Relaxed structures: amorphous SiO2/HfO2 with an oxide layer of 75% Ce and 25% Zr

Each slab has the added oxide between SiO2 below and HfO2 above. Learned potentials melted, quenched and relaxed it. DFT then relaxed only its middle, for up to 12 steps.

A slab (Ce6Hf24O112Si24Zr2), relaxed in r2SCAN:
168
Lattice="10.5 0 0 0 10.5 0 0 0 30" pbc="T T F"
O 8.5 3.417 5.097
O 6.526 1.433 5.616
Si 7.221 2.867 6.017
O 3.839 0.305 6.185
O 5.876 3.805 6.23
Si 9.366 3.855 6.487
Si 5.399 0.698 6.582
O 9.153 5.465 6.639
O 0.466 3.497 6.707
O 6.089 9.77 6.85
O 1.533 9.385 7.036
Si 2.679 0.043 7.333
O 3.312 3.668 7.33
O 8.234 2.994 7.369
O 7.688 7.738 7.427
Si 4.943 3.433 7.54
O 1.906 1.447 7.565
Si 1.785 3.06 7.632
O 5.182 1.82 7.772
Si 8.811 6.591 7.76
O 10.291 7.312 7.952
Si 6.584 8.789 8.017
Si 1.046 8.331 8.215
O 5.242 8.067 8.64
O 5.672 4.279 8.72
O 2.461 7.602 8.659
O 3.459 9.999 8.679
O 8.081 5.749 8.957
O 1.367 3.552 9.128
O 7.314 9.8 9.066
Si 3.756 8.474 9.211
O 0.505 9.265 9.429
Si 6.849 4.929 9.629
O 1.012 1.326 10.219
O 9.181 0.281 10.353
Si 7.953 9.771 10.548
Si 0.243 10.454 10.466
Si 1.239 2.882 10.572
O 7.381 3.761 10.64
O 6.122 6.047 10.559
O 3.634 8.448 10.815
O 8.426 8.26 10.942
O 0.013 3.661 11.267
O 2.56 2.933 11.524
O 9.368 6.007 11.634
O 7.14 10.254 11.853
Si 5.779 6.003 12.132
O 0.558 10.13 12.05
Si 7.138 3.547 12.235
Si 8.545 7.274 12.211
Si 9.917 4.671 12.378
O 4.277 6.452 12.364
Si 3.58 7.943 12.37
O 6.681 2.099 12.695
O 5.943 4.516 12.726
O 9.127 1.301 12.871
O 7.041 6.84 12.852
Si 7.56 0.789 13.042
O 8.529 3.973 12.997
Si 2.565 2.59 13.114
O 2.15 7.785 13.11
Si 0.081 0.685 13.204
O 4.618 8.83 13.225
O 1.018 2.021 13.404
O 3.505 1.333 13.562
O 9.2 7.762 13.597
O 0.309 4.865 13.677
O 2.954 3.854 13.983
O 7.441 0.293 14.533
O 0.025 10.451 14.609
Ce 0.771 8.467 14.784
Si 3.534 0.713 15.06
Ce 9.851 3.209 15.204
Hf 2.663 5.339 15.248
Zr 7.946 6.945 15.238
Hf 4.82 8.58 15.175
O 2.849 9.689 15.155
O 4.212 6.638 15.276
O 4.975 0.203 15.648
O 6.734 8.415 15.571
O 8.964 5.17 15.996
O 1.488 6.856 16.025
O 7.833 2.804 16.076
O 2.866 1.599 16.222
O 1.004 4.42 16.213
O 9.496 7.649 16.188
O 6.522 5.807 16.451
Ce 7.171 0.657 16.692
O 0.024 2.174 16.808
O 3.546 4.738 16.942
O 0.92 9.479 17.056
Hf 10.44 6.015 17.255
O 4.34 8.209 17.256
Hf 7.493 4.294 17.508
Hf 4.777 6.217 17.513
Ce 3.056 9.975 17.656
Ce 1.784 2.997 17.837
O 8.725 9.922 17.764
Si 10.183 9.318 18.091
O 6.008 10.425 18.188
O 9.062 4.925 18.519
O 7 2.662 18.593
O 10.278 7.715 18.608
O 2.347 1.116 18.776
O 1.042 5.093 18.753
O 6.105 5.261 18.924
O 3.535 6.46 19.294
O 0.111 9.979 19.55
O 3.445 3.09 19.66
O 7.05 7.652 19.73
O 3.551 9.721 19.713
O 0.136 2.619 19.767
Ce 6.922 9.74 20.112
Hf 10.29 4.565 20.293
Hf 3.423 1.207 20.567
Hf 6.891 2.541 20.587
Zr 3.633 4.807 20.612
O 5.467 1.118 20.719
O 8.3 1.102 20.71
Hf 3.69 7.947 20.742
Hf 10.325 7.99 20.702
Hf 6.909 5.997 20.754
O 9.32 6.302 20.824
Hf 10.366 1.029 20.869
O 8.373 3.977 21.122
O 5.429 3.904 21.249
O 1.747 8.34 21.19
O 1.699 4.527 21.271
O 5.021 6.362 21.273
O 5.265 9.013 21.321
O 8.87 9.147 21.286
O 1.742 0.842 21.475
O 3.476 2.458 22.867
O 6.972 2.462 22.87
O 10.479 2.466 22.865
O 3.478 7.71 22.858
O 6.977 7.714 22.862
O 10.477 7.715 22.866
O 3.477 4.984 23.054
O 6.978 4.989 23.057
O 10.476 4.993 23.063
O 3.478 10.237 23.06
O 6.979 10.241 23.055
O 10.479 10.242 23.052
Hf 1.724 3.874 23.349
Hf 5.227 3.869 23.348
Hf 1.727 9.124 23.344
Hf 5.229 9.123 23.344
Hf 8.729 9.125 23.345
Hf 8.728 3.876 23.351
Hf 10.479 1.209 24.447
Hf 3.478 6.457 24.442
Hf 6.978 6.46 24.445
Hf 3.478 1.207 24.451
Hf 6.978 1.207 24.45
Hf 10.478 6.463 24.451
O 1.724 2.501 24.823
O 5.223 2.502 24.827
O 8.729 2.501 24.821
O 1.73 7.753 24.817
O 5.227 7.752 24.816
O 8.727 7.754 24.819
O 1.726 0.059 24.873
O 5.23 0.06 24.872
O 8.729 0.059 24.873
O 1.73 5.312 24.874
O 5.228 5.311 24.868
O 8.725 5.312 24.879

A slab (Ce6Hf24O112Si24Zr2), relaxed in r2SCAN:
168
Lattice="10.5 0 0 0 10.5 0 0 0 29" pbc="T T F"
O 8.848 3.365 5.136
O 1.021 2.878 5.156
O 9.662 0.844 5.287
O 3.728 3.622 5.322
O 1.872 5.429 5.343
O 8.934 8.699 5.283
O 8.555 5.945 5.366
O 5.6 1.878 5.624
O 6.349 4.383 5.618
Si 10.038 2.383 5.676
Si 2.183 3.877 5.751
Si 7.954 4.515 5.882
O 3.03 7.819 5.97
Si 8.817 10.15 6.018
Si 5.149 3.364 6.07
Si 9.135 7.288 6.085
O 4.617 9.996 6.139
O 7.244 10.468 6.135
Si 1.817 6.752 6.298
O 0.26 7.228 6.263
Si 5.798 0.552 6.515
Si 4.233 8.568 6.805
O 5.679 7.827 7
O 10.024 2.492 7.304
O 2.139 3.711 7.372
O 8.223 7.359 7.444
O 8.171 4.303 7.498
O 9.385 9.998 7.519
O 4.959 3.397 7.697
O 2.187 6.271 7.809
O 5.723 0.973 8.097
Si 9.48 3.697 8.246
Si 6.803 7.678 8.169
O 0.044 4.913 8.348
O 3.749 8.803 8.319
O 1.15 9.013 8.317
Si 1.66 4.864 8.405
Si 10.202 9.527 8.801
Si 5.29 2.387 8.919
O 6.472 6.257 8.936
O 6.804 8.929 9.157
Si 2.484 8.876 9.264
O 10.434 0.456 9.637
O 9.176 2.886 9.631
O 6.114 3.536 9.801
O 9.319 8.626 9.791
O 4.134 1.891 9.936
O 2.197 4.94 9.952
O 2.493 10.275 10.012
Si 6.114 5.177 10.098
O 8.006 0.459 10.305
O 2.609 7.605 10.269
Si 7.902 9.316 10.286
Si 9.342 1.416 10.353
O 4.62 5.679 10.571
Si 2.896 1.15 10.71
Si 3.088 6.129 10.754
O 1.773 2.254 10.969
O 7.253 5.358 11.226
O 7.567 8.759 11.726
O 9.867 4.95 11.835
O 9.622 1.738 11.934
O 3.488 0.533 12.12
Ce 1.245 3.993 12.32
O 2.587 5.974 12.286
Si 8.339 4.997 12.351
O 6.133 1.172 12.469
O 8.027 3.512 13.011
Hf 4.748 2.323 13.293
O 5.352 4.186 13.331
Si 9.054 2.296 13.389
O 5.002 9.069 13.385
Si 3.623 9.925 13.355
Ce 7.045 10.042 13.352
O 2.723 2.953 13.462
O 8.142 6.053 13.586
O 2.495 8.808 13.675
O 10.387 2.975 14.091
O 8.549 1.058 14.286
Hf 2.388 6.784 14.308
O 1.079 5.314 14.4
O 3.822 0.651 14.454
O 8.552 8.647 14.633
O 4.2 6.282 14.814
Si 8.337 7.063 14.899
O 5.731 2.345 15.017
Ce 6.237 4.548 15.207
Ce 1.746 1.899 15.286
O 6.864 6.858 15.602
O 6.34 9.9 15.623
O 8.262 3.647 15.738
Ce 4.983 8.133 15.749
O 0.621 0.032 15.759
Hf 10.076 4.519 15.82
O 9.515 6.44 15.778
O 2.372 7.507 16.301
Hf 5.084 0.966 16.371
O 3.482 2.381 16.361
Ce 8.844 10.294 16.489
O 1.1 3.399 16.572
O 3.711 9.867 16.587
Zr 1.795 9.483 17.123
O 6.952 1.249 17.346
O 6.305 4.265 17.449
O 10.134 8.872 17.571
O 9.486 1.409 17.732
O 9.451 4.444 17.801
O 4.78 7.63 17.803
Zr 7.916 3.002 17.948
O 3.681 4.697 18.036
O 1.726 0.835 18.213
O 4.528 1.315 18.269
Hf 2.983 6.582 18.264
Hf 2.98 2.737 18.373
O 1.129 6.065 18.707
O 1.962 8.454 18.884
O 6.911 9.618 19.119
Hf 0.137 1.31 19.435
O 1.306 3.091 19.448
Hf 5.459 4.628 19.396
Hf 0.053 8.074 19.437
Hf 10.46 4.672 19.503
Hf 5.877 0.8 19.597
O 6.664 2.865 19.557
O 6.579 6.272 19.564
Hf 5.726 8.063 19.584
O 9.311 2.869 19.913
O 4.073 3.073 20.026
O 4.024 6.464 19.987
O 9.482 6.451 20.006
O 9.856 9.945 19.962
O 4.516 9.844 20.062
O 0.157 1.16 21.615
O 5.41 1.163 21.635
O 0.158 4.655 21.619
O 5.408 4.661 21.634
O 0.158 8.16 21.617
O 5.41 8.157 21.633
O 2.882 1.159 21.822
O 8.129 1.156 21.819
O 2.883 4.655 21.825
O 8.129 4.657 21.812
O 2.884 8.16 21.824
O 8.13 8.156 21.809
Hf 4 2.907 22.12
Hf 9.246 2.907 22.097
Hf 4.001 6.408 22.117
Hf 9.248 6.406 22.097
Hf 3.998 9.91 22.116
Hf 9.246 9.906 22.096
Hf 1.405 1.156 23.205
Hf 6.665 1.155 23.216
Hf 1.409 4.654 23.207
Hf 6.665 4.656 23.213
Hf 1.409 8.157 23.204
Hf 6.667 8.154 23.212
O 0.115 2.906 23.572
O 2.557 2.904 23.641
O 5.371 2.911 23.593
O 7.813 2.908 23.63
O 0.116 6.408 23.571
O 2.556 6.407 23.634
O 5.369 6.408 23.593
O 7.814 6.407 23.628
O 0.113 9.912 23.57
O 2.555 9.907 23.637
O 5.369 9.91 23.588
O 7.813 9.901 23.63

A slab (Ce6Hf24O112Si24Zr2), relaxed in r2SCAN:
168
Lattice="10.5 0 0 0 10.5 0 0 0 30" pbc="T T F"
O 0.058 4.29 5.316
O 0.013 8.662 5.308
O 9.067 2.102 5.425
O 8.322 10.027 5.387
O 1.52 6.485 5.559
O 8.272 7.332 5.582
O 2.578 8.879 5.648
O 6.614 1.457 5.706
O 2.605 4.09 5.681
O 8.034 4.657 5.778
Si 9.26 3.594 5.985
Si 1.286 8.006 6.037
Si 9.034 8.709 5.958
Si 8.101 0.973 6.061
Si 1.323 4.971 6.056
O 4.821 10.1 6.071
O 4.25 2.17 6.165
O 4.728 7.453 6.202
O 4.949 4.838 6.504
Si 3.943 8.838 6.498
Si 5.319 1.043 6.561
Si 3.852 3.66 6.594
Si 8.076 6.075 6.585
Si 5.199 6.271 7.208
O 6.773 6.34 7.469
O 9.481 3.463 7.602
O 1.049 8.034 7.649
O 9.126 8.83 7.582
O 8.233 0.871 7.684
O 1.112 4.947 7.684
O 9.29 6.03 7.667
O 3.565 8.89 8.077
O 5.707 0.946 8.152
O 3.523 3.583 8.154
Si 10.117 4.784 8.306
Si 10.39 8.672 8.585
O 4.507 6.543 8.656
Si 7.152 0.854 8.903
O 1.491 1.993 8.931
O 0.316 10.134 9.14
Si 3.83 7.851 9.327
Si 2.701 3.049 9.429
O 7.394 2.188 9.79
Si 0.723 0.983 9.89
O 9.897 4.827 9.895
O 10.194 7.801 9.915
O 7.602 10.118 9.873
O 3.676 2.084 10.319
O 2.563 7.506 10.265
O 4.959 8.525 10.286
O 2.134 4.181 10.427
O 9.956 1.716 10.55
Si 8.468 2.178 10.999
O 1.767 0.409 11.056
Si 9.045 5.087 11.257
O 7.767 6.037 11.34
Ce 0.91 8.471 11.519
Si 7.944 9.98 11.472
Si 3.2 1.165 11.556
O 8.445 3.606 11.681
O 4.506 5.524 11.659
O 4.326 0.055 11.796
Si 5.103 9.152 11.751
Zr 2.604 5.447 11.94
O 7.977 1.037 12.055
O 6.678 9.252 12.112
O 9.329 9.433 12.096
O 10.085 5.455 12.464
O 1.65 7.134 12.73
Ce 6.209 5.465 12.842
O 2.851 1.938 12.88
O 4.514 8.236 12.938
O 2.568 4.54 13.699
O 5.613 3.926 14.124
O 8.093 4.76 14.144
Si 9.734 5.02 14.058
Hf 1.768 2.717 14.344
O 10.486 3.614 14.276
Ce 9.246 0.294 14.351
O 0.616 0.943 14.394
Si 4.871 8.059 14.542
O 4.975 6.427 14.58
O 7.66 1.499 14.779
O 6.377 8.621 14.812
O 10.066 6.189 15.088
Hf 7.204 3.309 15.367
O 3.786 8.723 15.479
O 8.786 9.115 15.735
O 2.882 2.976 15.924
Ce 4.018 4.782 15.887
Si 7.218 8.874 16.201
O 8.69 3.492 16.61
O 5.763 3.675 16.743
O 1.468 7.317 16.924
O 6.617 10.136 16.967
Ce 9.912 7.08 17.081
O 7.216 7.508 17.088
O 4.287 6.457 17.26
Hf 3.017 8.476 17.329
O 1.996 10.231 17.403
O 1.17 3.678 17.909
Hf 9.777 3.47 18.215
O 4.599 1.583 18.589
O 9.541 5.489 18.596
Hf 5.893 6.828 18.566
O 4.811 8.812 18.564
O 9.895 8.562 18.681
Hf 6.004 0.109 18.817
O 10.22 1.412 18.769
Hf 5.771 3.323 18.846
O 6.801 5.077 18.845
O 7.174 1.863 18.944
Ce 2.469 2.311 18.887
O 3.839 4.141 18.99
Zr 0.866 10 19.05
O 2.3 8.53 19.337
O 7.791 10.071 19.655
O 7.4 7.253 19.89
O 8.925 3.397 20.084
O 2.036 0.715 20.21
O 4.513 6.755 20.183
Hf 8.746 1.294 20.272
Hf 8.451 5.421 20.438
Hf 8.814 8.515 20.544
Hf 3.881 8.667 20.579
Hf 3.093 5.219 20.653
O 5.235 10.189 20.733
O 5.974 3.616 20.839
O 1.851 3.614 20.918
O 10.173 10.037 20.886
O 9.761 6.847 21.048
O 1.897 6.503 21.361
O 7.507 1.043 21.919
O 10.008 1.619 22.07
O 2.573 9.226 22.1
O 9.716 4.706 22.223
O 7.517 5.851 22.295
O 4.1 5.065 22.411
O 7.689 8.681 22.351
O 5.005 8.439 22.492
Hf 0.608 3.234 22.657
Hf 5.592 3.546 22.678
Hf 0.893 10.388 22.692
O 4.897 1.624 22.833
Hf 6.034 10.285 22.76
Hf 0.5 6.495 22.914
O 0.042 8.464 23.029
O 1.921 1.784 23.184
Hf 6.171 6.968 23.44
Hf 8.591 1.469 23.603
O 7.225 2.965 23.724
O 1.536 4.69 23.663
Hf 8.38 4.777 23.82
Hf 3.379 8.604 23.895
O 6.102 5.04 24.126
O 2.083 7.018 24.121
Hf 8.764 8.748 24.061
O 9.912 0.02 24.213
O 9.688 3.158 24.245
Hf 3.39 5.278 24.226
Hf 3.506 1.375 24.266
O 9.463 6.437 24.306
O 7.414 10.426 24.268
O 2.185 10.167 24.425
O 4.698 10.185 24.386
O 3.837 3.325 24.74
O 4.468 6.99 24.659
O 7.23 7.726 24.833

A slab (Ce6Hf24O112Si24Zr2), relaxed in r2SCAN:
168
Lattice="10.5 0 0 0 10.5 0 0 0 29" pbc="T T F"
O 4.976 3.59 5.07
O 7.311 4.863 5.121
O 5.118 6.359 5.13
O 6.064 8.851 5.182
O 5.819 0.955 5.271
O 8.28 0.032 5.402
O 0.345 1.408 5.448
O 8.697 2.614 5.376
O 3.318 1.573 5.548
Si 5.746 4.946 5.586
Si 4.845 2.131 5.822
O 3.46 8.271 5.785
Si 6.719 10.214 5.807
Si 8.514 4.124 5.934
O 9.864 5.05 5.879
Si 5.002 7.804 5.86
Si 9.296 1.217 5.952
Si 1.825 1.175 6.126
O 1.703 10.051 6.131
O 1.164 7.209 6.337
Si 2.095 8.552 6.612
Si 0.31 5.913 6.911
O 5.679 4.941 7.219
O 5.481 2.404 7.332
O 1.847 2.175 7.414
O 7.958 3.794 7.43
O 6.62 9.999 7.444
O 5.318 7.782 7.46
O 9.252 0.925 7.581
O 1.253 4.799 7.643
Si 6.4 3.652 7.903
O 9.771 6.56 7.936
O 2.117 8.838 8.21
Si 1.799 3.466 8.392
Si 5.643 9.071 8.393
O 8.858 8.914 8.61
O 4.357 10.012 8.711
Si 9.027 0.003 8.957
O 3.169 3.445 9.2
Si 9.529 7.482 9.233
O 0.424 3.15 9.259
Si 2.882 9.765 9.35
O 6.668 3.619 9.473
O 7.916 0.933 9.652
O 2.542 0.824 9.802
Ce 8.782 2.933 9.775
O 6.313 8.718 9.803
O 0.424 7.687 10.003
O 10.246 0.11 10.1
O 8.647 6.515 10.245
Si 3.142 2.238 10.318
O 2.689 8.876 10.676
O 4.639 2.181 10.845
Si 1.428 7.977 11.266
Si 6.484 8.751 11.418
O 2.171 2.951 11.456
O 9.768 3.171 11.61
O 5.276 4.759 11.627
Si 5.532 3.098 11.846
O 7.989 8.307 11.835
Si 10.298 10.471 11.754
O 7.002 2.353 11.887
O 2.049 6.655 11.941
Si 8.522 6.766 11.888
O 5.485 7.562 11.937
O 0.518 9.072 12.142
O 6.278 10.228 12.057
Si 0.692 2.737 12.179
O 8.83 0.341 12.333
O 0.724 1.135 12.466
Si 7.318 0.879 12.639
O 7.351 5.866 12.617
Si 5.745 6.077 12.561
O 9.83 6.451 12.726
Ce 2.934 4.863 13.096
O 4.822 2.977 13.284
O 0.917 3.665 13.489
O 4.801 5.973 13.883
O 7.167 1.148 14.212
O 2.22 5.957 14.678
Ce 10.414 5.916 14.8
O 8.095 8.751 14.824
O 3.071 3.571 15.06
O 3.186 0.849 15.366
Ce 1.373 2.292 15.44
Ce 4.963 2.446 15.455
O 0.062 7.636 15.754
Ce 8.199 10.25 15.818
Hf 3.89 6.283 16.038
O 10.46 0.903 16.112
O 0.222 4.205 16.086
O 5.295 4.503 16.236
O 5.119 7.906 16.201
O 5.628 0.493 16.311
O 2.633 7.954 16.259
Zr 3.751 9.637 16.314
O 2.071 5.871 17.591
Hf 0.936 7.852 17.568
O 1.815 2.514 17.715
O 2.051 9.884 17.679
O 4.526 2.505 17.937
O 7.025 2.595 17.89
O 7.081 6.119 17.949
O 7.184 9.545 17.874
O 9.965 9.484 17.948
O 4.544 6.149 18.028
O 10.037 6.188 18.022
O 9.846 2.592 18.143
Hf 0.511 0.824 18.248
Hf 0.55 4.36 18.183
O 4.57 9.587 18.184
Hf 5.901 4.37 18.254
Hf 5.918 7.805 18.294
Zr 5.898 0.859 18.389
O 2.052 7.841 19.383
Hf 3.157 2.576 19.453
Hf 8.417 2.624 19.523
Hf 3.138 6.072 19.491
Hf 8.558 6.155 19.483
Hf 8.582 9.483 19.517
O 2.031 4.307 19.64
Hf 3.097 9.606 19.579
O 7.372 0.813 19.743
O 2.005 0.868 19.726
O 7.348 4.361 19.715
O 7.304 7.855 19.764
O 9.848 0.75 19.939
O 4.571 4.326 19.881
O 9.841 4.394 19.929
O 4.54 0.872 19.976
O 4.566 7.799 19.958
O 9.788 7.844 20.028
O 3.413 2.586 21.627
O 8.664 2.582 21.626
O 3.415 6.079 21.621
O 8.662 6.084 21.621
O 3.413 9.596 21.619
O 8.661 9.594 21.617
O 0.688 2.584 21.825
O 5.938 2.581 21.815
O 0.685 6.081 21.819
O 5.936 6.077 21.822
O 0.686 9.586 21.815
O 5.935 9.581 21.819
Hf 4.819 0.832 22.107
Hf 10.069 0.834 22.11
Hf 4.82 4.328 22.112
Hf 10.072 4.331 22.113
Hf 4.825 7.83 22.109
Hf 10.073 7.834 22.105
Hf 2.156 2.583 23.212
Hf 7.403 2.579 23.208
Hf 2.158 6.081 23.204
Hf 7.408 6.078 23.207
Hf 2.157 9.586 23.203
Hf 7.408 9.583 23.204
O 1.004 0.831 23.636
O 3.446 0.834 23.581
O 6.252 0.832 23.633
O 8.695 0.831 23.582
O 1.007 4.335 23.639
O 3.448 4.333 23.585
O 6.255 4.327 23.637
O 8.695 4.333 23.581
O 1.011 7.834 23.627
O 3.449 7.835 23.574
O 6.261 7.829 23.633
O 8.7 7.835 23.575

A slab (Ce6Hf24O112Si24Zr2), relaxed in r2SCAN:
168
Lattice="10.5 0 0 0 10.5 0 0 0 30" pbc="T T F"
O 4.485 0.013 5.011
O 4.401 7.62 5.074
O 4.502 2.638 5.558
Si 3.951 9.093 5.61
O 2.312 8.982 5.651
O 3.802 5.15 5.753
Si 5.057 1.201 6.008
O 6.688 1.162 6.173
O 2.048 3.235 6.386
Si 3.596 3.694 6.402
Si 4.222 6.594 6.355
O 0.42 6.954 6.788
Si 1.615 8.083 6.861
O 10.227 4.294 7.011
O 8.996 0.065 7.06
O 5.656 6.439 7.097
O 4.698 9.013 7.074
O 8.428 6.353 7.287
O 2.917 7.122 7.269
Si 7.608 0.792 7.489
O 4.47 0.941 7.525
Si 0.862 3.185 7.486
Si 9.959 5.845 7.527
O 0.477 1.61 7.669
O 0.916 9.347 7.661
Si 10.395 0.1 7.922
O 4.059 3.789 7.949
Si 6.963 6.134 7.989
Si 5.059 10.08 8.222
O 6.933 4.547 8.28
O 8.03 2.126 8.361
O 6.671 10.283 8.388
O 1.39 3.783 8.912
O 10.238 5.806 9.139
Si 7.215 3.236 9.206
O 6.818 6.984 9.335
O 10.186 0.248 9.519
O 5.777 2.548 9.542
Si 4.391 3.411 9.482
O 4.461 9.814 9.698
O 8.666 8.805 9.795
Si 0.723 4.794 9.954
O 3.207 2.594 10.171
O 4.758 4.711 10.415
O 2.473 8.171 10.4
Si 7.582 7.836 10.46
O 7.941 3.602 10.615
O 1.968 5.592 10.565
Si 9.169 10.145 10.597
O 7.905 0.589 10.937
Si 3.311 9.475 10.853
O 2.366 0.273 10.966
O 10.457 3.977 11.109
Si 2.345 6.899 11.399
O 6.528 8.568 11.408
Si 2.968 1.696 11.492
O 8.458 6.878 11.457
Si 9.048 3.678 11.806
Ce 6.057 0.144 11.945
Si 4.74 5.213 11.941
O 3.853 6.604 12.005
O 9.888 9.723 11.986
O 4.425 1.482 12.139
O 4.07 9.23 12.257
O 6.193 5.817 12.441
O 1.89 2.352 12.49
O 1.3 7.145 12.569
O 9.088 2.425 12.846
Si 7.767 6.157 12.751
O 8.703 4.866 12.85
O 4.108 4.313 13.088
Ce 10.18 8.231 13.414
O 6.941 1.176 13.776
O 6.087 9.427 13.947
O 7.914 7.161 13.987
Ce 5.038 7.727 13.959
Si 1.614 2.52 14.067
Si 8.136 2.193 14.154
O 1.126 4.021 14.492
O 0.658 1.407 14.659
O 7.489 3.534 14.729
O 3.043 2.447 14.894
O 1.069 9.123 14.94
O 3.184 7.265 15.005
Ce 3.382 4.832 15.119
O 8.942 9.354 15.14
O 5.382 5.727 15.243
O 10.381 6.803 15.248
O 8.725 1.34 15.436
Hf 7.075 10.384 15.481
Hf 10.499 0.116 16.001
O 5.292 0.437 16.198
Zr 6.608 4.452 16.319
Ce 10.081 4.506 16.252
O 8.171 5.708 16.277
Hf 1.51 7.607 16.275
Hf 8.664 7.609 16.312
O 6.695 8.415 16.274
Zr 3.746 1.513 16.542
O 2.078 5.555 16.694
O 4.713 3.475 16.767
O 2.07 0.338 16.88
O 8.229 3.323 17.279
O 10.326 8.788 17.266
O 7.557 0.03 17.614
O 10.191 1.053 17.823
O 0.593 3.786 17.831
O 10.364 6.372 17.756
O 2.349 7.787 18.127
O 6.242 4.933 18.277
Hf 6.431 8.901 18.279
Hf 8.383 1.78 18.41
O 8.062 7.669 18.364
O 3.416 2.047 18.479
Hf 1.402 5.438 18.76
O 4.543 9.576 18.863
Ce 1.662 0.655 19.039
Hf 4.87 3.571 19.02
O 6.153 1.933 19.157
O 5.577 7.235 19.161
Hf 9.91 7.968 19.215
O 3.382 5.49 19.613
Hf 3.697 7.667 19.575
Hf 6.941 5.926 20.008
O 0.222 9.702 20.022
O 9.049 2.406 20.143
O 0.819 6.92 20.116
Hf 5.41 0.413 20.264
O 8.868 5.966 20.327
O 6.801 9.521 20.258
O 1.12 4.283 20.427
O 6.165 4.226 20.601
O 3.967 3.055 20.837
O 1.243 1.532 20.863
O 3.589 0.359 21.007
O 9.062 8.274 21.199
O 3.441 8.155 21.431
Hf 10.391 2.978 21.464
Hf 2.705 4.613 21.717
Hf 10.251 6.494 21.944
O 6.252 6.765 21.91
Hf 10.154 9.93 22.046
O 6.315 0.909 22.168
Hf 5.477 3.114 22.214
O 1.77 6.279 22.312
Hf 2.674 1.188 22.547
O 9.864 4.613 22.594
Hf 7.536 8.232 22.629
O 9.822 1.445 22.69
O 1.922 3.117 22.72
O 4.556 4.74 22.822
O 7.344 3.32 22.885
O 1.388 10.243 22.851
O 0.302 8.154 23.099
Hf 2.393 8.312 23.103
O 8.478 9.911 23.246
O 8.6 6.653 23.335
O 4.39 1.931 23.371
Hf 8.112 1.569 23.805
Hf 5.197 6.454 23.845
O 3.51 10.045 23.803
Hf 5.43 10.496 23.785
Hf 8.236 4.696 24.02
O 5.995 8.524 23.955
O 3.443 7.185 24.347
O 6.582 5.455 24.819
O 8.834 3.041 24.924
O 6.67 0.877 24.975
